Relaxed structures: R-3c AlF3(01-12) on P3121 BeF2(10-10)

1 cell of AlF3(01-12) on 1 of BeF2(10-10), with [2-1-10] along [1-210]; the film is strained by +1.9% and −3.8% in the plane and −0.5% along its normal. The learned potential PET-MAD placed the film on the substrate, for up to three pairs of terminations. DFT then relaxed up to 6 Å on each side of the interface, with the rest of the substrate held and the rest of the film rigid, and the same atoms of each slab alone.

The slab of P3121 BeF2(10-10) alone (15 Be and 30 F atoms), relaxed in r2SCAN+rVV10:
45
Lattice="4.6128 0 0 0 5.0933 0 0 0 33.6" pbc="T T F"
F 3.949 0.493 7.068
Be 4.519 1.45 7.92
F 3.923 2.797 8.251
F 1.081 1.13 8.838
F 1.969 3.918 9.391
Be 3.399 3.399 9.576
Be 1.102 5.08 9.894
F 4.274 4.565 10.088
F 3.427 2.254 10.629
F 1.631 0.557 11.222
Be 2.517 1.712 11.756
F 1.604 2.866 12.244
F 3.389 1.166 12.907
F 4.232 3.927 13.394
Be 1.055 3.396 13.588
Be 3.361 0 13.928
F 1.926 4.562 14.123
F 1.082 2.229 14.61
F 3.911 0.531 15.268
Be 0.197 1.698 15.756
F 3.911 2.864 16.243
F 1.082 1.166 16.902
F 1.926 3.927 17.389
Be 3.361 3.396 17.583
Be 1.055 0 17.923
F 4.232 4.562 18.117
F 3.389 2.229 18.605
F 1.605 0.531 19.263
Be 2.503 1.698 19.75
F 1.605 2.864 20.238
F 3.389 1.166 20.896
F 4.281 3.951 21.466
Be 1.098 3.384 21.604
Be 3.387 0.031 21.955
F 1.973 4.538 22.152
F 1.155 2.185 22.59
F 3.876 0.649 23.282
Be 0.265 1.72 23.771
F 4.234 2.983 24.344
F 1.129 1.027 24.876
F 2.346 4.034 25.556
Be 1.176 4.9 25.721
Be 3.647 3.178 25.822
F 0.031 4.292 26.425
F 3.473 1.924 26.506

The strained slab of R-3c AlF3(01-12) alone (12 Al and 36 F atoms), relaxed in r2SCAN+rVV10:
48
Lattice="4.6128 0 0 0 5.0933 0 0 0 34.56" pbc="T T F"
F 1.932 0.156 6.964
F 4.505 1.151 8.245
F 0.298 3.64 8.196
Al 1.327 0.049 8.511
Al 3.676 2.576 8.843
F 2.671 4.006 9.049
F 2.239 1.582 9.053
F 0.818 5.03 10.337
F 4.263 2.48 10.474
F 2.76 0.852 11.72
F 2.244 3.39 11.72
Al 1.338 4.91 12.077
Al 3.652 2.361 12.159
F 0.454 1.324 12.526
F 4.54 3.887 12.514
F 3.101 2.236 13.839
F 1.854 4.784 13.839
F 4.519 0.611 15.171
F 0.428 3.159 15.165
Al 3.629 2.133 15.558
Al 1.321 4.678 15.557
F 2.21 1.108 15.939
F 2.737 3.654 15.946
F 4.16 2.036 17.278
F 0.794 4.581 17.278
F 2.734 0.411 18.604
F 2.212 2.956 18.61
Al 3.628 1.93 18.996
Al 1.322 4.478 18.997
F 0.431 0.905 19.385
F 4.517 3.453 19.378
F 3.101 1.833 20.717
F 1.854 4.381 20.717
F 4.519 0.208 22.049
F 0.428 2.756 22.043
Al 1.326 4.271 22.402
Al 3.637 1.721 22.481
F 2.211 0.688 22.843
F 2.732 3.241 22.843
F 0.717 4.151 24.086
F 4.158 1.603 24.225
F 2.308 2.63 25.526
F 2.743 5.051 25.515
Al 1.3 4.061 25.718
Al 3.652 1.493 26.062
F 0.479 0.395 26.328
F 0.066 2.996 26.373
F 3.05 1.379 27.616

The interface (12 Al, 15 Be and 66 F atoms), relaxed in r2SCAN+rVV10:
93
Lattice="4.6128 0 0 0 5.0933 0 0 0 53.76" pbc="T T F"
F 1.142 1.489 6.67
F 2.245 4.191 6.821
Be 1.271 0.248 7.391
Be 3.41 3.613 7.519
F 4.559 4.516 7.642
F 3.411 2.386 8.356
F 1.821 0.474 8.874
Be 2.519 1.706 9.446
F 1.559 2.815 9.939
F 3.404 1.204 10.613
F 4.234 3.95 11.069
Be 1.049 3.393 11.278
Be 3.36 0.018 11.615
F 1.926 4.562 11.814
F 1.082 2.229 12.301
F 3.911 0.531 12.96
Be 0.197 1.698 13.447
F 3.911 2.864 13.934
F 1.082 1.166 14.593
F 1.926 3.927 15.081
Be 3.361 3.396 15.274
Be 1.055 0 15.615
F 4.232 4.562 15.809
F 3.389 2.229 16.296
F 1.605 0.531 16.955
Be 2.503 1.698 17.442
F 1.605 2.864 17.929
F 3.389 1.166 18.588
F 4.232 3.927 19.075
Be 1.055 3.396 19.269
Be 3.361 0 19.61
F 1.926 4.562 19.804
F 1.082 2.229 20.291
F 3.917 0.526 20.951
Be 0.254 1.643 21.454
F 4.018 2.798 22.061
F 1.215 1.025 22.495
F 2.076 3.863 23.346
Be 3.53 3.342 23.422
Be 1.188 0.011 23.666
F 4.377 4.554 23.87
F 3.668 2.178 24.445
F 1.631 0.766 24.938
Be 2.805 1.548 25.559
F 3.563 0.518 26.446
F 2.337 2.753 26.445
F 0.905 4.521 27.699
F 0.392 1.996 27.79
Al 1.81 3.015 28.146
Al 4.121 0.478 28.15
F 3.221 4.056 28.5
F 2.702 1.503 28.612
F 0.068 0.57 29.863
F 1.28 3.169 29.866
F 3.249 2.239 31.189
F 2.72 4.785 31.189
Al 4.138 0.717 31.579
Al 1.829 3.267 31.581
F 0.943 1.744 31.966
F 0.412 4.292 31.985
F 3.61 0.839 33.3
F 2.363 3.387 33.3
F 0.423 2.463 34.626
F 0.945 5.012 34.631
Al 4.142 0.944 35.018
Al 1.835 3.49 35.018
F 2.726 1.969 35.407
F 3.253 4.515 35.399
F 0.056 1.042 36.738
F 1.303 3.587 36.738
F 2.729 0.118 38.065
F 3.251 2.667 38.07
Al 4.141 1.145 38.457
Al 1.836 3.693 38.456
F 0.947 2.17 38.838
F 0.42 4.717 38.846
F 3.61 1.242 40.177
F 2.363 3.79 40.177
F 0.945 0.322 41.509
F 0.423 2.866 41.503
Al 4.138 1.351 41.862
Al 1.826 3.902 41.941
F 2.731 2.382 42.303
F 3.253 4.935 42.303
F 0.134 1.472 43.546
F 1.306 4.019 43.685
F 2.72 0.571 44.976
F 3.155 2.993 44.986
Al 4.164 1.562 45.178
Al 1.811 4.129 45.522
F 0.371 0.134 45.788
F 0.785 2.626 45.834
F 2.413 4.244 47.076

The slab of P3121 BeF2(10-10) alone (15 Be and 30 F atoms), relaxed in r2SCAN+rVV10:
45
Lattice="4.6128 0 0 0 5.0933 0 0 0 33.6" pbc="T T F"
F 1.142 1.489 7.081
F 2.245 4.191 7.232
Be 1.271 0.248 7.802
Be 3.41 3.613 7.93
F 4.559 4.516 8.053
F 3.411 2.386 8.767
F 1.821 0.474 9.285
Be 2.519 1.706 9.857
F 1.559 2.815 10.351
F 3.404 1.204 11.024
F 4.234 3.95 11.48
Be 1.049 3.393 11.69
Be 3.36 0.018 12.027
F 1.926 4.562 12.225
F 1.082 2.229 12.713
F 3.911 0.531 13.371
Be 0.197 1.698 13.858
F 3.911 2.864 14.346
F 1.082 1.166 15.005
F 1.926 3.927 15.492
Be 3.361 3.396 15.686
Be 1.055 0 16.026
F 4.232 4.562 16.22
F 3.389 2.229 16.707
F 1.605 0.531 17.366
Be 2.503 1.698 17.853
F 1.605 2.864 18.34
F 3.389 1.166 18.999
F 4.232 3.927 19.486
Be 1.055 3.396 19.68
Be 3.361 0 20.021
F 1.926 4.562 20.215
F 1.082 2.229 20.702
F 3.923 0.526 21.361
Be 0.215 1.683 21.858
F 3.937 2.838 22.376
F 1.117 1.153 22.995
F 1.952 3.919 23.488
Be 3.397 3.413 23.702
Be 1.087 5.078 24.035
F 4.256 4.585 24.195
F 3.362 2.273 24.762
F 1.645 0.565 25.352
Be 2.142 1.962 25.619
F 1.436 2.954 26.312
